Relaxed surfaces of CuAsS2 (Pnma)

Miller indices refer to the conventional cell with roughly a = 5.8 Å, b = 3.6 Å, c = 14.1 Å. A slab's termination, or an adsorbate's site, needn't be the most stable one. Unless it was free, the lattice is the bulk crystal's, which may come from another functional.

A (001) slab (4 As, 4 Cu and 8 S atoms), relaxed in r2SCAN+rVV10:
16
Lattice="3.5942 0 0 0 5.8859 0 0 0 26.4399" pbc="T T F"
As 0.899 4.4 7.136
S 0.899 2.254 7.425
Cu 2.696 1.485 8.566
S 2.696 5.134 8.56
S 2.696 2.143 10.724
Cu 2.696 4.388 10.678
S 0.899 5.178 11.826
As 0.899 1.486 12.203
As 2.696 4.4 14.237
S 2.696 0.708 14.614
S 0.899 3.743 15.716
Cu 0.899 1.498 15.762
S 0.899 0.752 17.88
Cu 0.899 4.401 17.874
S 2.696 3.632 19.015
As 2.696 1.486 19.304

A (015) slab (20 As, 20 Cu and 40 S atoms), relaxed in r2SCAN+rVV10:
80
Lattice="5.8859 0 0 0 22.9719 0 0 0 24.8816" pbc="T T F"
S 4.934 0.572 7.089
S 3.894 12.058 7.089
As 4.471 9.934 7.166
As 4.358 21.42 7.166
S 0.799 10.014 7.252
S 2.144 21.5 7.252
Cu 1.135 0.397 7.766
Cu 1.808 11.883 7.766
S 5.166 4.014 8.421
S 3.663 15.5 8.421
Cu 4.356 1.92 8.799
Cu 4.473 13.406 8.799
S 2.111 1.907 9.013
S 0.832 13.393 9.013
As 1.271 4.177 9.158
As 1.672 15.663 9.158
As 4.44 7.069 9.308
Cu 1.546 9.346 9.273
As 4.389 18.555 9.308
Cu 1.397 20.831 9.273
S 3.779 9.304 9.485
S 5.05 20.79 9.485
S 0.727 7.247 9.596
S 2.216 18.733 9.596
S 5.143 1.238 10.837
S 3.686 12.724 10.837
Cu 4.521 10.62 11.144
Cu 4.308 22.106 11.144
As 1.462 1.372 11.228
S 0.889 10.529 11.157
As 1.481 12.858 11.228
S 2.054 22.015 11.157
As 4.36 4.164 11.453
S 3.748 6.479 11.541
As 4.469 15.65 11.453
S 5.081 17.965 11.541
Cu 1.497 6.552 11.621
Cu 1.446 18.038 11.621
S 0.75 4.386 11.697
S 2.192 15.872 11.697
S 3.693 9.912 13.184
S 5.135 21.398 13.184
Cu 4.44 7.745 13.261
S 0.805 7.819 13.341
Cu 4.389 19.231 13.261
S 2.138 19.305 13.341
As 1.417 10.134 13.428
As 1.526 21.62 13.428
As 4.424 1.44 13.654
Cu 1.578 3.677 13.737
S 3.832 3.769 13.725
As 4.405 12.926 13.654
Cu 1.365 15.163 13.737
S 4.997 15.255 13.725
S 0.743 1.574 14.044
S 2.2 13.06 14.044
S 3.67 7.051 15.285
S 5.159 18.537 15.285
S 0.836 4.994 15.396
S 2.107 16.48 15.396
Cu 4.489 4.952 15.609
As 1.497 7.229 15.573
Cu 4.34 16.438 15.609
As 1.446 18.715 15.573
As 4.214 10.12 15.723
As 4.614 21.606 15.723
S 3.775 0.905 15.868
S 5.054 12.391 15.868
Cu 1.53 0.892 16.083
Cu 1.413 12.378 16.083
S 2.223 10.284 16.461
S 0.72 21.77 16.461
Cu 4.751 2.415 17.115
Cu 4.078 13.901 17.115
S 3.742 4.283 17.629
S 5.087 15.769 17.629
As 1.528 4.364 17.715
As 1.415 15.85 17.715
S 0.952 2.24 17.792
S 1.991 13.726 17.792

A (010) slab (12 As, 12 Cu and 24 S atoms), relaxed in r2SCAN+rVV10:
48
Lattice="5.8859 0 0 0 14.3094 0 0 0 23.1254" pbc="T T F"
S 0.703 1.679 6.99
S 3.646 5.476 6.99
S 4.989 9.6 6.992
S 2.046 11.864 6.992
As 4.634 0.952 7.371
As 1.691 6.203 7.371
Cu 1.207 9.9 7.666
Cu 4.15 11.564 7.666
As 4.593 8.158 8.601
As 1.65 13.306 8.601
S 2.236 8.269 8.705
S 5.179 13.195 8.705
Cu 1.544 2.536 8.908
Cu 4.487 4.619 8.908
S 3.793 2.443 9.065
S 0.85 4.712 9.065
Cu 1.405 9.61 10.433
S 5.02 9.665 10.422
S 2.077 11.799 10.422
Cu 4.348 11.854 10.433
S 0.743 1.518 10.78
S 3.685 5.636 10.78
As 4.447 1.093 10.891
As 1.504 6.062 10.891
As 4.382 8.247 12.235
As 1.439 13.217 12.235
S 2.2 8.673 12.345
S 5.143 12.791 12.345
Cu 1.538 2.455 12.693
S 3.809 2.511 12.703
S 0.866 4.644 12.703
Cu 4.481 4.699 12.693
S 5.035 9.598 14.061
S 2.092 11.867 14.061
Cu 1.399 9.691 14.217
Cu 4.342 11.773 14.217
S 0.707 1.115 14.42
S 3.65 6.04 14.42
As 4.236 1.003 14.525
As 1.293 6.152 14.525
Cu 1.736 2.746 15.459
Cu 4.679 4.409 15.459
As 4.194 8.107 15.754
As 1.251 13.357 15.754
S 3.84 2.446 16.134
S 0.897 4.709 16.134
S 2.24 8.834 16.136
S 5.183 12.63 16.136

A (013) slab (16 As, 16 Cu and 32 S atoms), relaxed in r2SCAN+rVV10:
64
Lattice="5.8859 0 0 0 17.917 0 0 0 24.0677" pbc="T T F"
S 4.956 1.204 7.046
S 3.873 10.162 7.046
S 5.187 4.802 7.439
S 3.642 13.761 7.439
As 4.401 8.106 7.571
As 4.428 17.065 7.571
Cu 1.156 1.169 7.749
S 0.747 8.199 7.714
Cu 1.787 10.127 7.749
S 2.196 17.158 7.714
As 1.256 5.183 8.151
As 1.687 14.141 8.151
Cu 4.375 2.918 8.403
Cu 4.453 11.876 8.403
S 2.137 2.936 8.598
S 0.806 11.895 8.598
Cu 1.495 8.042 9.868
Cu 1.448 17 9.868
S 3.748 7.978 10.013
S 5.081 16.936 10.013
As 4.315 5.762 10.403
As 4.514 14.721 10.403
S 5.176 2.662 10.516
S 3.653 11.621 10.516
S 0.717 5.983 10.57
S 2.226 14.941 10.57
As 1.479 2.944 10.863
As 1.464 11.902 10.863
Cu 4.368 0.7 11.341
Cu 4.461 9.659 11.341
S 2.112 0.662 11.37
S 0.831 9.62 11.37
Cu 1.518 5.789 12.727
S 3.774 5.827 12.698
Cu 1.425 14.747 12.727
S 5.055 14.785 12.698
As 4.407 3.545 13.205
As 4.422 12.503 13.205
S 5.169 0.506 13.498
S 3.66 9.465 13.498
S 0.71 3.827 13.552
S 2.233 12.785 13.552
As 1.571 0.727 13.665
As 1.372 9.685 13.665
S 0.805 7.47 14.055
S 2.138 16.428 14.055
Cu 4.438 7.406 14.2
Cu 4.391 16.364 14.2
S 3.749 3.553 15.469
S 5.079 12.511 15.469
Cu 1.511 3.571 15.664
Cu 1.432 12.53 15.664
As 4.63 1.306 15.917
As 4.199 10.265 15.917
Cu 4.73 5.32 16.319
Cu 4.099 14.279 16.319
S 3.69 7.248 16.354
S 5.139 16.207 16.354
As 1.458 7.341 16.496
As 1.485 16.3 16.496
S 0.699 1.687 16.629
S 2.244 10.645 16.629
S 0.93 5.285 17.021
S 2.013 14.244 17.021
